Relaxed crystal structures

Al2O3 (C2/m), relaxed in r2SCAN+rVV10:
{"group": "C2/m", "cell": {"a": 11.776, "b": 2.905, "c": 5.613, "beta": 104.05}, "sites": [["Al", "4i", 0.0906, 0, 0.2959], ["Al", "4i", 0.3419, 0, 0.1828], ["O", "4i", 0.1614, 0, 0.6089], ["O", "4i", 0.1733, 0, 0.0664], ["O", "4i", 0.4952, 0, 0.7568]]}

MgAl2C2 (P-3m1), relaxed in r2SCAN+rVV10:
{"group": "P-3m1", "cell": {"a": 3.37, "c": 5.771}, "sites": [["Mg", "1a", 0, 0, 0], ["Al", "2d", "1/3", "2/3", 0.3503], ["C", "2d", "1/3", "2/3", 0.7302]]}

MgAl2C2 (P-3m1), relaxed in r2SCAN:
{"group": "P-3m1", "cell": {"a": 3.373, "c": 5.784}, "sites": [["Mg", "1a", 0, 0, 0], ["Al", "2d", "1/3", "2/3", 0.3505], ["C", "2d", "1/3", "2/3", 0.7296]]}

Al4C3 (R-3m), relaxed in r2SCAN+rVV10:
{"group": "R-3m", "cell": {"a": 3.334, "c": 24.928}, "sites": [["Al", "6c", 0, 0, 0.1301], ["Al", "6c", 0, 0, 0.2935], ["C", "3a", 0, 0, 0], ["C", "6c", 0, 0, 0.2167]]}

BaAl2O4 (P6322), relaxed in r2SCAN+rVV10:
{"group": "P6_322", "cell": {"a": 5.183, "c": 8.872}, "sites": [["Ba", "2b", 0, 0, 0.25], ["Al", "4f", "1/3", "2/3", 0.0538], ["O", "2c", "1/3", "2/3", 0.25], ["O", "6g", 0.6486, 0, 0]]}
